Relaxed surfaces of LaAsS (Pnma)

Miller indices refer to the conventional cell with roughly a = 17.8 Å, b = 4.0 Å, c = 4.1 Å. A slab's termination, or an adsorbate's site, needn't be the most stable one. Unless it was free, the lattice is the bulk crystal's, which may come from another functional.

A (100) slab (4 As, 4 La and 4 S atoms), relaxed in r2SCAN:
12
Lattice="3.9748 0 0 0 4.083 0 0 0 31.1418" pbc="T T F"
S 0.994 0.97 7.772
La 2.981 3 8.542
As 2.981 0.796 11.082
As 0.994 3.277 11.173
La 0.994 1.088 13.731
S 2.981 3.117 14.429
S 0.994 1.076 16.712
La 2.981 3.13 17.411
As 2.981 1.236 19.969
As 0.994 2.838 20.06
La 0.994 0.959 22.6
S 2.981 3.011 23.369

A (211) slab (16 As, 16 La and 16 S atoms), relaxed in r2SCAN with the first 24 atoms held:
48
Lattice="5.6982 0 0 -0.153 18.6741 0 0 0 25.0062" pbc="T T F"
La 2.907 1.194 10.532
La 0.095 10.497 10.638
S 0.067 1.859 10.754
S 2.936 11.167 10.844
As 4.194 7.603 10.988
As 4.117 17.026 11.015
As 1.658 7.596 11.306
As 1.581 16.847 11.278
S 2.916 4.032 11.45
S 0.086 13.34 11.54
La 0.058 4.702 11.656
La 2.944 14.005 11.762
La 0.134 0.325 13.245
La 3.021 9.628 13.35
S 2.992 0.99 13.466
S 0.163 10.298 13.556
As 1.421 6.735 13.701
As 1.345 16.157 13.728
As 4.583 6.727 14.018
As 4.507 15.979 13.991
S 0.143 3.163 14.163
S 3.012 12.472 14.252
La 2.983 3.833 14.368
La 0.172 13.136 14.474
S 2.916 2.651 7.917
La 0.071 2.06 8.029
S 0.077 11.966 7.977
La 2.927 11.368 8.117
S 0.064 4.793 8.723
As 4.527 8.395 8.685
As 4.435 17.668 8.66
As 1.313 8.338 8.841
S 2.912 14.084 8.82
As 1.187 17.664 8.816
La 2.906 5.491 8.963
La 0.059 14.768 9.033
La 0.173 8.84 16.043
La 2.867 18.236 15.973
S 0.166 0.246 16.186
As 1.766 5.992 16.165
As 1.738 15.341 16.19
As 4.25 5.935 16.322
S 3.015 9.537 16.283
As 4.189 15.337 16.347
La 0.152 2.962 16.889
S 3.001 2.364 17.03
La 3.008 12.27 16.977
S 0.163 11.679 17.089

A (111) slab (16 As, 16 La and 16 S atoms), relaxed in r2SCAN with the first 19 atoms held:
48
Lattice="5.6982 0 0 2.7726 18.0107 0 0 0 26.5658" pbc="T T F"
La 3.021 10.667 11.242
S 5.861 11.36 11.345
S 3.012 13.614 11.705
La 5.87 14.305 11.825
As 1.421 7.859 12.024
As 4.583 7.9 12.339
La 5.833 1.454 12.539
S 2.992 2.145 12.658
S 5.841 4.398 13.019
La 2.983 5.092 13.121
As 4.27 16.728 13.444
As 7.432 16.591 13.731
La 5.946 10.217 14.054
S 3.089 10.91 14.157
S 5.938 13.164 14.518
La 3.097 13.854 14.637
As 4.347 7.409 14.836
As 1.811 7.449 15.151
La 3.06 1.004 15.351
As 4.18 17.46 8.168
As 7.427 17.409 8.28
S 3.025 11.69 8.389
La 5.87 11.149 8.611
S 5.87 13.913 8.926
La 3.018 14.641 8.972
As 1.754 8.309 9.635
La 3.011 1.927 9.739
As 4.232 8.264 9.817
S 5.853 2.62 9.883
S 2.998 4.799 10.233
La 5.839 5.45 10.325
As 4.553 17.115 10.549
As 7.052 17.139 10.666
S 5.9 1.72 15.489
S 3.043 3.929 15.815
La 5.892 4.685 15.868
As 4.609 16.305 16.016
As 7.094 16.27 16.224
La 3.105 9.815 16.819
S 5.948 10.522 16.994
La 5.938 13.283 17.25
As 4.673 7.02 17.422
S 3.096 12.797 17.47
As 1.464 6.998 17.556
La 0.201 0.795 18.025
S 3.048 1.27 18.389
La 3.055 4.205 18.505
S 5.9 3.558 18.73

A (111) slab (16 As, 16 La and 16 S atoms), relaxed in r2SCAN with the first 19 atoms held:
48
Lattice="5.6982 0 0 2.7726 18.0107 0 0 0 26.5658" pbc="T T F"
La 3.021 10.667 11.242
S 5.861 11.36 11.345
S 3.012 13.614 11.705
La 5.87 14.305 11.825
As 1.421 7.859 12.024
As 4.583 7.9 12.339
La 5.833 1.454 12.539
S 2.992 2.145 12.658
S 5.841 4.398 13.019
La 2.983 5.092 13.121
As 4.27 16.728 13.444
As 7.432 16.591 13.731
La 5.946 10.217 14.054
S 3.089 10.91 14.157
S 5.938 13.164 14.518
La 3.097 13.854 14.637
As 4.347 7.409 14.836
As 1.811 7.449 15.151
La 3.06 1.004 15.351
As 7.425 17.417 8.237
As 4.147 17.461 8.174
S 3.019 11.69 8.387
La 5.865 11.138 8.611
S 5.861 13.91 8.921
La 3.009 14.627 8.974
As 1.76 8.315 9.629
La 3.005 1.941 9.741
As 4.225 8.27 9.8
S 5.849 2.624 9.878
S 2.996 4.802 10.228
La 5.836 5.46 10.325
As 4.554 17.11 10.57
As 7.044 17.136 10.635
S 5.904 1.716 15.492
S 3.048 3.93 15.815
La 5.896 4.684 15.875
As 4.642 16.283 16.136
As 7.098 16.273 16.259
La 3.101 9.821 16.827
S 5.941 10.532 16.985
La 5.929 13.318 17.259
As 4.685 7.018 17.434
S 3.085 12.787 17.46
As 1.462 6.992 17.561
La 0.218 0.757 18.026
S 3.064 1.279 18.38
La 3.064 4.195 18.511
S 5.911 3.545 18.726

A (111) slab (16 As, 16 La and 16 S atoms), relaxed in r2SCAN with the first 18 atoms held:
48
Lattice="5.6982 0 0 2.7726 18.0107 0 0 0 26.6894" pbc="T T F"
S 2.992 2.145 11.266
S 5.841 4.398 11.627
La 2.983 5.092 11.729
As 4.27 16.728 12.053
As 7.432 16.591 12.339
La 5.946 10.217 12.662
S 3.089 10.91 12.765
S 5.938 13.164 13.126
La 3.097 13.854 13.245
As 4.347 7.409 13.444
As 1.811 7.449 13.759
La 3.06 1.004 13.959
S 5.918 1.694 14.078
S 3.069 3.948 14.439
La 5.909 4.641 14.542
As 7.196 16.277 14.865
As 4.66 16.141 15.151
La 3.174 9.767 15.475
As 4.242 8.259 8.151
S 5.862 2.469 8.345
As 1.801 8.261 8.26
La 3.014 1.896 8.53
S 3.01 4.699 8.841
La 5.859 5.407 8.889
As 4.582 17.026 9.602
As 7 17.072 9.695
La 3.074 10.737 9.845
S 5.922 11.375 10.026
S 3.061 13.574 10.334
La 5.909 14.241 10.435
As 4.624 7.857 10.514
As 1.418 7.826 10.615
La 5.859 1.414 11.149
S 6.007 10.522 15.601
S 3.147 12.685 15.924
As 4.689 7.035 15.993
La 5.998 13.508 16.013
As 1.474 7.018 16.218
La 0.229 0.569 16.758
S 3.078 1.309 16.902
La 3.063 4.05 17.177
S 5.91 3.561 17.398
As 4.35 15.846 17.631
As 7.638 15.773 17.648
La 6.01 9.605 18.145
S 3.159 9.994 18.484
La 3.142 13.02 18.626
S 5.997 12.35 18.83

A (111) slab (16 As, 16 La and 16 S atoms), relaxed in r2SCAN with the first 18 atoms held:
48
Lattice="5.6982 0 0 2.7726 18.0107 0 0 0 26.6894" pbc="T T F"
S 2.992 2.145 11.266
S 5.841 4.398 11.627
La 2.983 5.092 11.729
As 4.27 16.728 12.053
As 7.432 16.591 12.339
La 5.946 10.217 12.662
S 3.089 10.91 12.765
S 5.938 13.164 13.126
La 3.097 13.854 13.245
As 4.347 7.409 13.444
As 1.811 7.449 13.759
La 3.06 1.004 13.959
S 5.918 1.694 14.078
S 3.069 3.948 14.439
La 5.909 4.641 14.542
As 7.196 16.277 14.865
As 4.66 16.141 15.151
La 3.174 9.767 15.475
As 4.224 8.26 8.144
As 1.811 8.272 8.244
S 5.86 2.473 8.342
La 3.011 1.883 8.525
S 3.009 4.702 8.836
La 5.857 5.378 8.891
As 4.567 17.031 9.593
As 6.976 17.088 9.62
La 3.075 10.77 9.855
S 5.923 11.384 10.018
S 3.063 13.586 10.327
La 5.913 14.265 10.436
As 4.633 7.861 10.505
As 1.407 7.83 10.594
La 5.855 1.406 11.145
S 6.008 10.52 15.597
S 3.153 12.685 15.928
As 4.7 7.032 16.012
La 6.007 13.512 16.026
As 1.47 7.012 16.219
La 0.229 0.547 16.764
S 3.078 1.302 16.903
La 3.065 4.04 17.181
S 5.912 3.555 17.394
As 4.377 15.839 17.641
As 7.671 15.755 17.738
La 6.011 9.598 18.146
S 3.16 9.979 18.479
La 3.151 13.013 18.639
S 6.003 12.336 18.832

A (011) slab (16 As, 16 La and 16 S atoms), relaxed in r2SCAN with the first 16 atoms held:
48
Lattice="5.6982 0 0 0 17.7841 0 0 0 26.9384" pbc="T T F"
As 4.27 0.045 11.893
As 1.421 8.847 11.893
As 4.583 8.937 12.197
As 1.734 17.739 12.197
La 0.134 2.604 13.414
S 2.992 3.305 13.422
S 0.143 5.587 13.422
La 2.983 6.288 13.414
La 0.248 11.496 13.525
S 3.089 12.197 13.516
S 0.24 14.479 13.516
La 3.097 15.18 13.525
As 1.498 0.045 14.741
As 4.347 8.847 14.741
As 1.811 8.937 15.046
As 4.66 17.739 15.046
S 3.033 12.195 7.778
S 0.184 14.481 7.778
La 0.18 11.601 8.068
La 3.029 15.075 8.068
As 1.765 8.945 9.451
As 4.614 17.731 9.451
As 4.245 8.926 9.611
As 1.396 17.75 9.611
La 2.981 2.671 10.603
S 0.138 3.339 10.579
S 2.987 5.553 10.579
La 0.132 6.221 10.603
La 3.035 11.478 10.743
S 0.188 12.224 10.703
S 3.037 14.452 10.703
La 0.186 15.198 10.743
La 3.046 2.586 16.195
S 0.195 3.332 16.235
S 3.044 5.56 16.235
La 0.196 6.306 16.195
La 3.099 11.563 16.335
La 0.25 15.113 16.335
S 0.245 12.231 16.359
S 3.094 14.445 16.359
As 1.836 0.034 17.328
As 4.685 8.858 17.328
As 4.316 0.053 17.487
As 1.467 8.839 17.487
La 0.202 2.709 18.871
La 3.051 6.183 18.871
S 3.048 3.303 19.16
S 0.199 5.589 19.16

A (011) slab (16 As, 16 La and 16 S atoms), relaxed in r2SCAN with the first 16 atoms held:
48
Lattice="5.6982 0 0 0 17.7841 0 0 0 27.1431" pbc="T T F"
As 4.27 0.045 11.995
As 1.421 8.847 11.995
As 4.583 8.937 12.3
As 1.734 17.739 12.3
La 0.134 2.604 13.516
S 2.992 3.305 13.525
S 0.143 5.587 13.525
La 2.983 6.288 13.516
La 0.248 11.496 13.627
S 3.089 12.197 13.619
S 0.24 14.479 13.619
La 3.097 15.18 13.627
As 1.498 0.045 14.843
As 4.347 8.847 14.843
As 1.811 8.937 15.148
As 4.66 17.739 15.148
S 2.971 3.275 7.803
S 0.122 5.617 7.803
La 0.124 2.713 8.09
La 2.973 6.179 8.09
As 1.755 8.903 9.546
As 4.604 17.773 9.546
As 1.354 0.02 9.699
As 4.203 8.872 9.699
La 2.969 2.558 10.735
S 0.122 3.359 10.721
S 2.971 5.533 10.721
La 0.119 6.334 10.735
La 3.059 11.585 10.799
S 0.21 12.221 10.782
S 3.059 14.455 10.782
La 0.21 15.091 10.799
La 3.022 2.693 16.344
La 0.173 6.199 16.344
S 0.173 3.329 16.361
S 3.022 5.563 16.361
La 3.112 11.45 16.408
S 0.26 12.251 16.422
S 3.109 14.425 16.422
La 0.263 15.226 16.408
As 4.727 8.912 17.444
As 1.878 17.764 17.444
As 4.326 0.011 17.597
As 1.477 8.881 17.597
La 0.258 11.605 19.053
La 3.107 15.071 19.053
S 3.11 12.168 19.341
S 0.261 14.509 19.341
